Relaxed structures from a DFT study of the reaction Si-CH3 + H2 → Si-H + CH4 of one molecule with one Si-CH3 bond in porous organosilicate glass (SiCOH) with two methyl groups to three Si (modelled as Si27C18O45H54)

They can include metastable forms, forms that only their symmetry keeps from distorting, and reference structures, such as a clean host or a free molecule. Many lattices were held, and may come from another functional. Learned potentials proposed many of the starting structures, and made any amorphous part.

A cell of the film after the reaction, with the volatile product taken out (17 C, 52 H, 45 O and 27 Si atoms), relaxed in r2SCAN+rVV10:
141
Lattice="12.8993 0.5674 -0.1927 0.5635 13.8189 0.6323 -0.2116 0.6282 13.1266" pbc="T T T"
H 8.07 2.573 0.055
O 0.783 2.746 0.425
H 3.785 0.285 0.62
O 10.101 6.54 0.601
C 7.537 1.952 0.782
O 0.965 12.172 0.754
H 6.531 2.358 0.918
Si 8.082 14.023 0.855
O 6.942 10.536 1.022
O 9.552 13.347 1.062
O 1.889 5.931 1.254
O 0.74 0.455 1.696
H 8.069 2.036 1.736
O 10.928 11.197 1.681
O 6.996 13.129 1.677
Si 0.454 2.03 1.828
H 4.243 11.647 1.85
O 11.805 2.895 2.036
O 12.34 6.505 2.007
Si 10.715 6.46 2.107
Si 10.566 12.716 2.147
Si 6.661 11.617 2.201
Si 0.638 12.792 2.22
O 11.927 13.575 2.191
H 0.9 8.667 2.338
Si 0.993 6.25 2.574
O 10.314 5 2.733
C 4.903 11.52 2.715
H 10.407 8.788 2.821
O 1.406 2.647 2.992
H 8.952 7.831 3.123
C 1.209 7.982 3.134
C 10.046 7.81 3.156
H 4.688 10.546 3.164
Si 11.126 3.717 3.268
H 2.296 11.347 3.312
H 2.251 8.195 3.391
O 7.672 11.265 3.432
C 1.275 11.671 3.525
H 4.666 12.296 3.45
H 0.647 10.777 3.588
O 9.893 12.705 3.614
H 7.13 2.657 3.67
O 1.459 5.208 3.741
H 0.596 8.188 4.018
O 10.115 2.756 4.07
H 5.536 2.107 4.218
Si 1.063 3.708 4.181
H 10.35 7.671 4.198
O 12.351 4.182 4.252
C 6.561 2.322 4.539
Si 8.616 12.107 4.456
H 1.266 12.159 4.503
H 12.547 0.991 4.649
H 11.852 13.621 4.879
O 7.729 13.351 5.016
H 6.517 3.155 5.249
Si 7.317 0.845 5.332
Si 10.319 1.752 5.351
H 9.802 10.189 5.415
O 1.867 3.328 5.517
O 8.903 1.038 5.631
C 12.194 14.327 5.64
C 9.237 11.038 5.811
H 2.524 0.985 6.228
H 8.413 10.65 6.417
H 9.898 11.612 6.47
H 12.457 13.771 6.546
O 10.679 2.66 6.646
Si 1.892 2.221 6.712
H 12.13 5.375 6.752
O 0.376 1.886 7.161
O 7.162 14.369 7.391
Si 11.915 3.093 7.6
C 12.021 4.924 7.743
H 7.949 3.184 7.9
O 2.704 2.862 7.95
Si 6.532 1.193 8.248
H 11.116 5.335 8.203
O 5.129 1.991 8.4
H 12.874 5.22 8.36
H 11.759 12.227 8.464
H 8.893 1.849 8.56
C 7.92 2.347 8.605
O 11.652 2.381 9.04
Si 3.765 2.485 9.121
H 10.149 12.181 9.213
C 11.176 12.538 9.336
H 11.16 13.633 9.357
H 4.414 4.808 9.534
H 7.795 2.755 9.615
O 7.116 13.76 9.92
O 3.149 1.26 10
C 4.071 3.975 10.155
H 9.44 5.678 10.277
Si 11.94 2.538 10.624
H 3.158 4.29 10.671
O 12.759 3.943 10.829
O 12.187 10.261 10.766
H 4.84 3.783 10.911
H 8.388 6.933 10.947
Si 11.926 11.877 10.872
H 7.327 9.006 11.123
C 9.06 6.112 11.208
H 3.53 7.221 11.152
O 0.011 0.787 11.33
H 9.691 3.293 11.252
H 9.854 1.535 11.404
O 0.451 12.024 11.383
O 11.214 7.932 11.543
Si 6.859 13.393 11.46
C 10.364 2.492 11.57
H 8.471 5.349 11.726
O 7.548 11.969 11.76
O 5.28 13.285 11.791
Si 12.207 9.145 11.942
H 5.765 9.383 11.858
O 1.148 5.441 12.029
Si 3.938 14.186 11.975
C 6.827 9.231 12.07
O 2.718 13.122 12.131
C 3.469 7.079 12.235
O 10.929 12.106 12.16
Si 0.048 4.3 12.333
Si 10.439 6.695 12.271
Si 1.119 13.14 12.338
O 0.803 8.042 12.377
O 7.513 14.561 12.393
O 11.521 5.508 12.539
H 4.119 6.241 12.505
H 10.532 2.593 12.648
H 4.365 2.125 12.736
H 3.857 7.979 12.72
H 6.931 8.364 12.729
C 3.489 1.472 12.811
Si 1.746 6.772 12.77
Si 7.557 10.735 12.821
H 2.602 2.111 12.873
O 9.11 10.46 13.216
O 11.668 9.863 13.312
Si 10.586 11.079 13.377

A cell of the film after the gas was taken out (18 C, 54 H, 45 O and 27 Si atoms), relaxed in r2SCAN+rVV10:
144
Lattice="12.8993 0.5674 -0.1927 0.5635 13.8189 0.6323 -0.2116 0.6282 13.1266" pbc="T T T"
H 8.22 2.74 0.037
Si 7.633 0.38 0.202
O 0.852 2.943 0.458
H 3.87 0.466 0.611
O 10.181 6.705 0.564
C 7.65 2.132 0.746
H 6.644 2.553 0.837
O 1.132 12.324 0.807
O 7.036 10.722 1.01
O 9.666 13.527 1.049
O 1.987 6.131 1.23
O 0.83 0.645 1.723
H 8.142 2.22 1.721
O 11.018 11.357 1.658
O 7.109 13.314 1.666
H 4.342 11.848 1.85
Si 0.531 2.219 1.858
O 12.428 6.677 1.954
O 11.881 3.07 2.074
Si 10.802 6.643 2.068
Si 10.674 12.879 2.129
Si 6.764 11.804 2.19
O 12.041 13.726 2.177
H 0.951 8.863 2.293
Si 0.758 12.968 2.252
Si 1.072 6.445 2.538
O 10.396 5.195 2.716
C 5.008 11.72 2.711
H 10.53 8.979 2.784
O 1.482 2.839 3.022
H 9.057 8.045 3.075
C 10.15 8.006 3.111
C 1.259 8.183 3.093
H 4.788 10.749 3.166
Si 11.206 3.926 3.285
H 2.295 8.408 3.363
O 7.772 11.443 3.421
H 2.434 11.614 3.426
H 4.782 12.5 3.445
H 0.809 10.949 3.612
C 1.387 11.878 3.587
O 10.003 12.867 3.597
H 7.291 2.866 3.692
O 1.54 5.418 3.716
H 0.632 8.382 3.969
H 5.679 2.226 4.06
O 10.192 2.99 4.112
Si 1.145 3.928 4.191
H 10.447 7.855 4.154
O 12.43 4.413 4.258
Si 8.729 12.271 4.443
C 6.653 2.48 4.492
H 12.611 1.199 4.61
H 1.297 12.357 4.565
H 11.904 13.841 4.844
O 7.857 13.517 5.019
H 2.414 0.578 5.071
H 6.496 3.293 5.21
Si 7.413 1.024 5.322
Si 10.406 1.959 5.369
H 9.91 10.339 5.377
O 1.95 3.576 5.531
C 12.264 14.53 5.61
O 8.987 1.251 5.654
H 3.927 1.12 5.819
C 9.352 11.187 5.786
C 2.87 0.909 6.011
H 8.529 10.796 6.392
H 10.021 11.749 6.446
H 12.544 13.958 6.501
O 6.67 0.734 6.737
Si 2.017 2.4 6.667
O 10.793 2.832 6.679
H 12.263 5.533 6.792
O 0.497 2.027 7.098
H 3.385 13.901 7.359
Si 12.069 3.236 7.597
C 12.191 5.062 7.777
O 2.778 3.041 7.948
H 8.008 3.371 7.876
Si 6.61 1.37 8.231
H 11.308 5.468 8.281
O 5.201 2.155 8.389
H 8.969 2.048 8.536
H 11.929 12.438 8.465
C 7.991 2.535 8.583
H 0.172 4.774 8.557
O 11.845 2.497 9.031
Si 3.838 2.657 9.112
H 10.303 12.427 9.18
C 11.336 12.755 9.329
H 11.348 13.85 9.361
H 4.491 4.976 9.53
H 7.863 2.946 9.592
O 7.21 13.934 9.899
O 3.225 1.428 9.989
C 4.155 4.141 10.153
H 9.504 5.883 10.225
Si 12.061 2.678 10.623
H 3.246 4.453 10.677
O 12.264 10.432 10.736
H 4.932 3.948 10.9
H 8.452 7.115 10.935
Si 12.032 12.05 10.87
O -0.015 3.508 11.041
H 3.605 7.367 11.106
H 7.382 9.167 11.122
H 9.797 3.47 11.164
C 9.132 6.292 11.17
H 9.93 1.71 11.333
O 0.09 0.921 11.389
O 0.564 12.157 11.438
Si 6.958 13.566 11.442
C 10.448 2.661 11.508
O 11.299 8.096 11.509
O 7.066 0.905 11.741
H 8.552 5.513 11.675
O 7.632 12.132 11.735
O 5.381 13.473 11.78
Si 12.288 9.311 11.907
H 5.829 9.572 11.86
O 1.225 5.607 12.026
Si 4.032 14.362 11.966
C 6.89 9.405 12.069
O 11.009 12.274 12.138
O 2.827 13.283 12.128
Si 10.516 6.86 12.233
C 3.551 7.243 12.192
Si 0.132 4.462 12.335
O 0.887 8.212 12.338
Si 1.234 13.284 12.377
O 11.588 5.662 12.491
H 4.2 6.409 12.472
H 10.584 2.767 12.591
H 4.453 2.305 12.727
Si 1.83 6.946 12.742
H 3.942 8.15 12.66
H 6.983 8.541 12.734
C 3.576 1.652 12.801
Si 7.639 10.907 12.806
H 2.689 2.291 12.859
O 9.192 10.625 13.195
O 11.75 10.026 13.279
Si 10.669 11.243 13.352

A cell of the film with the gas or its products, at a minimum along the reaction's path (18 C, 56 H, 45 O and 27 Si atoms), relaxed in r2SCAN+rVV10:
146
Lattice="12.8993 0.5674 -0.1927 0.5635 13.8189 0.6323 -0.2116 0.6282 13.1266" pbc="T T T"
H 8.212 2.737 0.008
Si 7.645 0.373 0.188
O 0.873 2.939 0.437
H 3.891 0.457 0.596
O 10.183 6.691 0.551
C 7.664 2.126 0.733
H 6.658 2.541 0.848
O 1.134 12.326 0.782
O 7.05 10.711 0.995
O 9.677 13.518 1.033
O 1.96 6.11 1.224
O 11.036 11.355 1.649
O 0.847 0.642 1.702
H 8.181 2.218 1.694
O 7.122 13.305 1.651
Si 0.546 2.216 1.837
H 4.36 11.827 1.833
O 11.894 3.065 2.044
O 12.411 6.68 1.97
Si 10.785 6.627 2.063
H 6.089 8.356 2.052
Si 10.688 12.878 2.115
Si 6.781 11.794 2.175
Si 0.769 12.967 2.23
O 12.053 13.73 2.161
H 5.725 7.748 2.284
H 0.966 8.854 2.274
Si 1.06 6.438 2.538
O 10.389 5.171 2.7
C 5.024 11.703 2.695
H 10.46 8.958 2.766
O 1.49 2.836 3.005
H 9.01 7.993 3.064
C 10.103 7.979 3.1
C 1.263 8.177 3.082
H 4.808 10.732 3.15
Si 11.21 3.906 3.262
H 2.301 8.394 3.353
O 7.793 11.434 3.402
H 2.439 11.59 3.388
H 4.793 12.483 3.428
H 0.806 10.95 3.593
C 1.397 11.871 3.56
O 10.018 12.868 3.584
H 7.299 2.829 3.66
O 1.533 5.412 3.716
H 0.635 8.39 3.953
H 5.689 2.208 4.065
O 10.202 2.956 4.082
H 10.405 7.842 4.144
Si 1.144 3.917 4.18
O 12.429 4.393 4.24
Si 8.75 12.258 4.428
C 6.673 2.459 4.476
H 1.327 12.351 4.539
H 12.63 1.184 4.605
H 11.927 13.818 4.849
O 7.876 13.497 5.015
H 2.415 0.558 5.073
H 6.536 3.282 5.186
Si 7.432 1.006 5.312
H 9.979 10.348 5.34
Si 10.423 1.945 5.354
O 1.947 3.561 5.52
O 9.005 1.235 5.648
C 12.285 14.516 5.609
H 3.933 1.104 5.811
C 9.384 11.165 5.758
C 2.876 0.896 6.008
H 8.564 10.731 6.339
H 10.02 11.735 6.444
H 12.566 13.954 6.505
O 6.684 0.721 6.726
Si 2.025 2.39 6.661
O 10.809 2.838 6.651
H 12.295 5.531 6.773
O 0.509 2.014 7.103
H 3.393 13.893 7.363
Si 12.077 3.235 7.583
C 12.221 5.061 7.759
O 2.792 3.036 7.936
H 8.049 3.346 7.866
Si 6.623 1.361 8.219
H 11.346 5.48 8.268
O 5.219 2.157 8.368
H 8.985 2.011 8.538
H 0.208 4.76 8.535
H 11.927 12.429 8.451
C 8.014 2.513 8.576
O 11.832 2.506 9.019
Si 3.857 2.653 9.097
H 10.303 12.4 9.17
C 11.333 12.741 9.316
H 11.333 13.836 9.347
H 4.509 4.972 9.52
H 7.884 2.927 9.582
O 7.21 13.926 9.888
O 3.251 1.419 9.973
C 4.177 4.134 10.14
H 9.536 5.865 10.211
Si 12.068 2.681 10.609
H 3.271 4.444 10.672
O 12.278 10.428 10.727
H 4.959 3.937 10.882
H 8.479 7.104 10.904
Si 12.041 12.046 10.857
O -0.007 3.512 11.022
C 9.155 6.281 11.15
H 3.645 7.381 11.145
H 7.398 9.176 11.093
H 9.809 3.467 11.168
H 9.948 1.708 11.336
O 0.108 0.926 11.362
O 0.572 12.161 11.414
Si 6.969 13.557 11.431
C 10.464 2.66 11.509
O 11.309 8.096 11.504
O 7.076 0.9 11.727
H 8.569 5.507 11.654
O 7.65 12.127 11.723
O 5.394 13.458 11.776
Si 12.303 9.308 11.899
H 5.851 9.546 11.863
O 1.245 5.605 12.003
Si 4.047 14.354 11.953
C 6.918 9.395 12.051
O 11.025 12.27 12.13
O 2.837 13.28 12.111
Si 10.53 6.855 12.223
C 3.569 7.243 12.227
Si 0.15 4.462 12.318
O 0.901 8.207 12.325
Si 1.244 13.286 12.354
O 11.611 5.666 12.486
H 4.214 6.406 12.511
H 10.606 2.766 12.591
H 4.461 2.304 12.711
Si 1.838 6.94 12.74
H 3.952 8.145 12.715
H 7.036 8.525 12.704
C 3.59 1.644 12.787
Si 7.659 10.899 12.791
H 2.698 2.276 12.85
O 9.211 10.621 13.186
O 11.768 10.023 13.273
Si 10.688 11.24 13.344

A cell of the film with the gas or its products, at a minimum along the reaction's path (18 C, 56 H, 45 O and 27 Si atoms), relaxed in r2SCAN+rVV10:
146
Lattice="12.8993 0.5674 -0.1927 0.5635 13.8189 0.6323 -0.2116 0.6282 13.1266" pbc="T T T"
H 8.249 2.715 0.026
O 0.91 2.908 0.462
H 2.919 9.623 0.496
H 3.93 0.443 0.621
O 10.228 6.67 0.575
C 7.702 2.108 0.754
O 1.166 12.31 0.809
H 6.696 2.522 0.868
Si 8.246 14.171 0.853
O 7.066 10.705 1.02
O 9.715 13.496 1.067
O 2.027 6.076 1.247
O 0.885 0.619 1.739
H 8.219 2.206 1.715
O 11.085 11.335 1.664
O 7.162 13.292 1.693
Si 0.585 2.193 1.866
H 4.391 11.883 1.914
O 12.469 6.655 1.976
O 11.934 3.047 2.073
Si 10.843 6.612 2.082
Si 10.73 12.852 2.143
Si 6.816 11.78 2.212
O 12.09 13.71 2.193
H 0.979 8.826 2.297
Si 0.806 12.945 2.26
Si 1.117 6.41 2.554
O 10.441 5.164 2.73
H 10.551 8.948 2.784
C 5.067 11.707 2.758
O 1.531 2.816 3.032
H 9.083 8.006 3.067
C 10.175 7.975 3.114
C 1.319 8.152 3.091
H 4.833 10.723 3.176
Si 11.252 3.891 3.289
H 2.363 8.383 3.32
O 7.839 11.404 3.426
H 2.472 11.552 3.403
H 4.869 12.462 3.526
H 0.835 10.926 3.62
C 1.434 11.842 3.584
O 10.066 12.83 3.614
H 7.325 2.789 3.68
O 1.577 5.39 3.741
H 0.724 8.357 3.987
H 5.718 2.164 4.093
O 10.238 2.943 4.104
Si 1.187 3.896 4.208
H 10.464 7.834 4.161
O 12.472 4.373 4.27
C 6.702 2.421 4.499
Si 8.796 12.223 4.456
H 12.665 1.17 4.619
H 1.375 12.322 4.564
H 11.962 13.796 4.883
O 7.923 13.461 5.047
H 2.449 0.543 5.092
H 6.565 3.246 5.207
Si 7.472 0.975 5.339
Si 10.458 1.931 5.376
H 9.989 10.287 5.362
O 1.988 3.539 5.548
C 12.323 14.503 5.634
O 9.043 1.217 5.67
H 3.963 1.071 5.85
C 9.424 11.124 5.784
C 2.903 0.87 6.035
H 8.604 10.716 6.382
H 10.088 11.68 6.455
H 12.611 13.951 6.535
Si 2.058 2.367 6.688
O 10.84 2.828 6.672
O 6.729 0.688 6.755
H 12.356 5.517 6.814
O 0.539 1.998 7.127
H 3.405 13.862 7.382
Si 12.107 3.219 7.607
C 12.252 5.043 7.794
H 8.076 3.326 7.9
O 2.824 3.008 7.965
Si 6.66 1.334 8.244
H 11.365 5.464 8.279
O 5.254 2.129 8.382
H 11.987 12.385 8.471
H 9.021 1.99 8.557
C 8.048 2.488 8.604
H 0.224 4.737 8.596
O 11.856 2.484 9.04
Si 3.896 2.624 9.119
H 10.359 12.361 9.181
C 11.388 12.7 9.332
H 11.39 13.795 9.361
H 4.552 4.942 9.545
H 7.922 2.895 9.614
O 7.24 13.905 9.92
O 3.293 1.389 9.997
C 4.218 4.103 10.164
H 9.563 5.834 10.24
Si 12.098 2.65 10.63
H 3.313 4.414 10.696
O 12.325 10.389 10.751
H 5 3.904 10.906
H 8.517 7.084 10.93
Si 12.085 12.007 10.879
O 0.026 3.477 11.048
H 3.639 7.376 11.131
H 7.414 9.146 11.138
H 9.84 3.431 11.196
C 9.187 6.256 11.178
O 0.139 0.889 11.37
H 9.982 1.672 11.365
O 0.613 12.121 11.448
C 10.497 2.625 11.535
O 11.353 8.057 11.523
Si 7.003 13.531 11.463
H 8.595 5.488 11.686
O 7.684 12.1 11.748
O 5.429 13.43 11.813
Si 12.339 9.273 11.927
H 5.87 9.537 11.903
O 1.272 5.575 12.029
Si 4.083 14.329 11.981
C 6.935 9.377 12.095
O 11.055 12.231 12.14
O 2.873 13.256 12.138
Si 10.568 6.823 12.246
C 3.598 7.203 12.21
Si 0.182 4.427 12.344
H 4.24 6.348 12.444
O 0.936 8.176 12.371
Si 1.279 13.256 12.38
O 7.675 14.69 12.393
O 11.64 5.626 12.511
H 10.643 2.732 12.617
H 4.488 2.292 12.73
H 4.007 8.084 12.712
C 3.623 1.626 12.81
Si 1.879 6.905 12.761
H 7.044 8.51 12.754
Si 7.683 10.881 12.827
H 2.726 2.252 12.873
O 9.234 10.604 13.228
O 11.791 9.989 13.294
H 3.222 10.716 13.349
Si 10.718 11.213 13.365

A cell of the film with the gas or its products, at a minimum along the reaction's path (18 C, 56 H, 45 O and 27 Si atoms), relaxed in r2SCAN+rVV10:
146
Lattice="12.8993 0.5674 -0.1927 0.5635 13.8189 0.6323 -0.2116 0.6282 13.1266" pbc="T T T"
H 8.231 2.594 0.002
O 12.099 9.309 0.285
Si 11.015 10.52 0.348
O 0.926 2.853 0.599
O 10.337 6.65 0.714
H 4.065 0.415 0.764
C 7.712 1.995 0.757
H 6.696 2.382 0.873
Si 8.307 14.04 0.916
O 1.186 12.21 0.978
O 7.14 10.571 1.132
O 9.787 13.415 1.185
O 2.158 6.032 1.372
H 8.239 2.14 1.707
O 11.155 11.259 1.78
O 7.224 13.166 1.765
O 0.921 0.553 1.861
H 4.438 11.741 1.932
Si 0.622 2.127 2.001
O 12.593 6.558 2.071
O 11.976 2.974 2.234
Si 10.967 6.566 2.21
Si 6.857 11.666 2.301
Si 10.78 12.765 2.276
H 1.097 8.761 2.424
Si 0.846 12.875 2.422
O 12.131 13.633 2.369
Si 1.231 6.342 2.672
C 5.094 11.601 2.798
O 10.527 5.128 2.859
H 10.772 8.905 2.935
O 1.584 2.745 3.156
H 9.275 8.013 3.244
C 1.403 8.082 3.227
H 4.859 10.631 3.247
C 10.368 7.943 3.266
Si 11.317 3.851 3.439
H 2.437 8.311 3.501
O 7.846 11.307 3.547
H 4.872 12.38 3.535
H 2.544 11.546 3.594
O 10.086 12.714 3.731
H 7.288 2.694 3.76
H 0.928 10.862 3.788
C 1.495 11.799 3.759
O 1.686 5.319 3.859
H 0.772 8.278 4.099
H 5.692 2.058 4.194
O 10.292 2.936 4.276
Si 1.265 3.835 4.33
H 10.674 7.782 4.305
O 12.55 4.338 4.399
C 6.676 2.33 4.59
Si 8.804 12.132 4.572
H 12.669 1.081 4.747
H 1.404 12.278 4.737
H 11.949 13.744 4.961
H 2.524 0.548 5.07
O 7.942 13.39 5.134
H 6.536 3.163 5.288
Si 7.473 0.901 5.431
Si 10.474 1.866 5.506
H 9.944 10.186 5.529
O 2.061 3.472 5.671
C 12.313 14.422 5.735
O 9.039 1.178 5.759
H 4.015 0.977 5.928
C 9.408 11.053 5.926
C 2.943 0.788 6.054
H 8.578 10.693 6.542
H 10.092 11.61 6.574
H 12.578 13.839 6.623
Si 2.104 2.258 6.77
O 10.868 2.693 6.846
H 12.337 5.4 6.918
O 0.576 1.891 7.18
H 3.398 13.73 7.331
O 7.306 14.409 7.482
Si 12.171 3.099 7.724
C 12.297 4.925 7.902
O 2.853 2.851 8.079
H 8.116 3.168 8.078
Si 6.678 1.185 8.359
H 11.431 5.328 8.438
O 5.283 1.992 8.521
H 3.46 11.096 8.532
H 12.12 12.332 8.594
H 9.047 1.805 8.697
H 0.296 4.635 8.655
C 8.079 2.31 8.758
H 4.669 12.294 9.072
O 11.999 2.364 9.169
Si 3.921 2.498 9.243
C 3.735 11.79 9.329
H 10.476 12.284 9.266
C 11.497 12.639 9.44
H 2.943 12.53 9.461
H 11.485 13.734 9.469
H 4.548 4.834 9.608
H 7.956 2.689 9.779
O 7.236 13.72 9.996
O 3.323 1.283 10.149
C 4.232 4.006 10.25
H 3.862 11.244 10.265
H 9.51 5.96 10.351
Si 12.178 2.583 10.761
H 3.325 4.316 10.78
O 12.429 10.337 10.873
H 5.021 3.839 10.992
Si 12.174 11.952 10.997
O 0.104 3.413 11.173
H 9.917 3.416 11.244
H 3.711 7.203 11.2
H 8.545 7.194 11.175
C 9.195 6.328 11.332
H 10.016 1.655 11.432
Si 7.03 13.355 11.547
O 0.186 0.834 11.577
C 10.545 2.598 11.611
O 11.458 8.006 11.645
O 0.688 12.079 11.589
H 8.602 5.548 11.82
O 7.654 11.887 11.803
Si 12.445 9.22 12.047
O 5.47 13.329 11.958
Si 4.142 14.249 12.144
O 1.319 5.517 12.18
O 11.126 12.168 12.248
C 3.682 7.102 12.289
Si 10.632 6.8 12.37
H 7.224 9.475 12.45
O 2.925 13.198 12.365
Si 0.222 4.371 12.469
O 1.041 8.125 12.498
O 7.783 14.482 12.454
O 11.664 5.559 12.592
H 4.324 6.262 12.57
Si 1.327 13.195 12.563
H 10.659 2.714 12.695
H 4.102 8.013 12.727
H 4.581 2.249 12.823
C 3.725 1.577 12.945
Si 1.97 6.842 12.883
Si 7.761 10.743 12.949
H 2.825 2.197 13.021
O 9.322 10.533 13.325

A cell of the film after the reaction, with the volatile product taken out (17 C, 52 H, 45 O and 27 Si atoms), relaxed in r2SCAN+rVV10:
141
Lattice="12.8993 0.5674 -0.1927 0.5635 13.8189 0.6323 -0.2116 0.6282 13.1266" pbc="T T T"
H 8.235 2.609 -0.007
O 12.07 9.306 0.283
Si 10.988 10.518 0.35
O 0.96 2.855 0.577
H 3.924 0.335 0.734
C 7.701 2.02 0.746
O 10.327 6.638 0.725
H 6.688 2.418 0.846
O 1.19 12.22 0.907
Si 8.281 14.063 0.914
O 7.122 10.609 1.132
O 9.754 13.422 1.18
O 2.142 6.028 1.355
H 8.218 2.166 1.7
O 0.931 0.539 1.814
O 11.13 11.267 1.776
O 7.192 13.202 1.769
Si 0.643 2.113 1.969
H 4.431 11.719 1.969
O 12.586 6.555 2.083
O 11.997 2.969 2.193
Si 10.961 6.551 2.22
Si 6.851 11.698 2.309
Si 10.77 12.783 2.256
O 12.128 13.644 2.302
H 1.1 8.74 2.45
Si 0.842 12.869 2.356
Si 1.23 6.321 2.671
C 5.096 11.613 2.832
O 10.534 5.105 2.858
H 10.738 8.884 2.963
O 1.603 2.709 3.137
C 1.415 8.054 3.243
C 10.352 7.913 3.29
H 9.259 7.964 3.281
H 4.883 10.65 3.306
Si 11.333 3.822 3.413
H 2.452 8.28 3.506
O 7.867 11.346 3.534
H 2.511 11.491 3.515
H 4.866 12.405 3.552
H 0.879 10.847 3.709
C 1.468 11.77 3.684
O 10.108 12.752 3.726
H 7.369 2.711 3.758
O 1.694 5.281 3.84
H 0.794 8.244 4.125
H 5.758 2.14 4.227
O 10.309 2.889 4.23
Si 1.281 3.795 4.312
H 10.673 7.745 4.324
O 12.566 4.294 4.383
C 6.759 2.375 4.601
Si 8.825 12.165 4.564
H 1.391 12.245 4.666
H 12.723 1.093 4.769
H 12.013 13.746 4.976
O 7.961 13.418 5.133
H 6.666 3.217 5.296
Si 7.517 0.923 5.438
Si 10.511 1.864 5.495
H 9.98 10.221 5.506
O 2.084 3.426 5.648
O 9.089 1.157 5.774
C 12.368 14.429 5.751
H 3.992 0.948 5.942
C 9.43 11.076 5.91
H 3.008 14.167 5.949
C 2.948 0.749 6.204
H 8.6 10.697 6.514
H 10.101 11.633 6.571
H 12.627 13.851 6.644
Si 2.123 2.275 6.811
O 10.892 2.749 6.799
H 12.353 5.453 6.908
O 0.594 1.941 7.242
O 7.334 14.441 7.481
H 3.505 13.795 7.612
Si 12.161 3.157 7.724
C 12.293 4.985 7.895
O 2.895 2.924 8.081
H 8.18 3.172 8.086
Si 6.707 1.213 8.36
H 11.421 5.396 8.415
O 5.323 2.042 8.521
H 11.998 12.285 8.569
H 9.081 1.796 8.718
H 0.284 4.692 8.661
C 8.121 2.318 8.767
O 11.92 2.425 9.159
Si 3.955 2.532 9.242
H 10.374 12.285 9.289
C 11.408 12.617 9.429
H 11.421 13.713 9.443
H 4.609 4.845 9.689
H 7.995 2.702 9.786
O 7.247 13.743 9.989
O 3.347 1.289 10.104
C 4.265 4.005 10.3
H 9.522 5.885 10.38
Si 12.157 2.598 10.749
H 3.351 4.315 10.817
O 12.378 10.328 10.864
Si 12.116 11.942 10.978
H 5.034 3.803 11.053
O 0.087 3.425 11.162
H 8.533 7.122 11.173
H 3.685 7.222 11.183
H 9.907 3.4 11.316
C 9.196 6.27 11.352
O 0.193 0.838 11.501
H 10.029 1.638 11.47
O 0.634 12.079 11.532
Si 7.026 13.369 11.535
C 10.554 2.583 11.65
O 11.43 7.994 11.649
O 7.669 11.912 11.807
H 8.613 5.491 11.853
O 5.459 13.311 11.918
Si 12.41 9.216 12.044
Si 4.125 14.226 12.088
O 1.311 5.53 12.154
O 11.091 12.164 12.247
O 2.903 13.167 12.242
C 3.66 7.135 12.273
Si 10.624 6.78 12.385
Si 0.227 4.375 12.46
O 1.011 8.132 12.491
H 7.181 9.508 12.453
Si 1.311 13.19 12.483
O 7.747 14.507 12.453
O 11.673 5.556 12.618
H 4.315 6.309 12.563
H 10.698 2.68 12.732
H 4.065 8.059 12.697
C 3.671 1.519 12.919
H 4.566 2.147 12.867
Si 1.951 6.854 12.867
H 2.801 2.183 12.954
Si 7.739 10.766 12.953
O 9.295 10.527 13.335
